Relaxed crystal structures

Sb4Te2S (R-3m), relaxed in r2SCAN+rVV10:
{"group": "R-3m", "cell": {"a": 4.193, "c": 41.945}, "sites": [["Sb", "6c", 0, 0, 0.1479], ["Sb", "6c", 0, 0, 0.2944], ["Te", "6c", 0, 0, 0.4135], ["S", "3a", 0, 0, 0]]}

Y4TeS2 (R-3m), relaxed in r2SCAN+rVV10:
{"group": "R-3m", "cell": {"a": 3.963, "c": 39.224}, "sites": [["Y", "6c", 0, 0, 0.1294], ["Y", "6c", 0, 0, 0.2803], ["Te", "3a", 0, 0, 0], ["S", "6c", 0, 0, 0.4234]]}

La4Te3S (Pm-3m), relaxed in r2SCAN+rVV10:
{"group": "Pm-3m", "cell": {"a": 6.34}, "sites": [["S", "1a", 0, 0, 0], ["Te", "3c", 0, 0.5, 0.5], ["La", "3d", 0.5, 0, 0], ["La", "1b", 0.5, 0.5, 0.5]]}
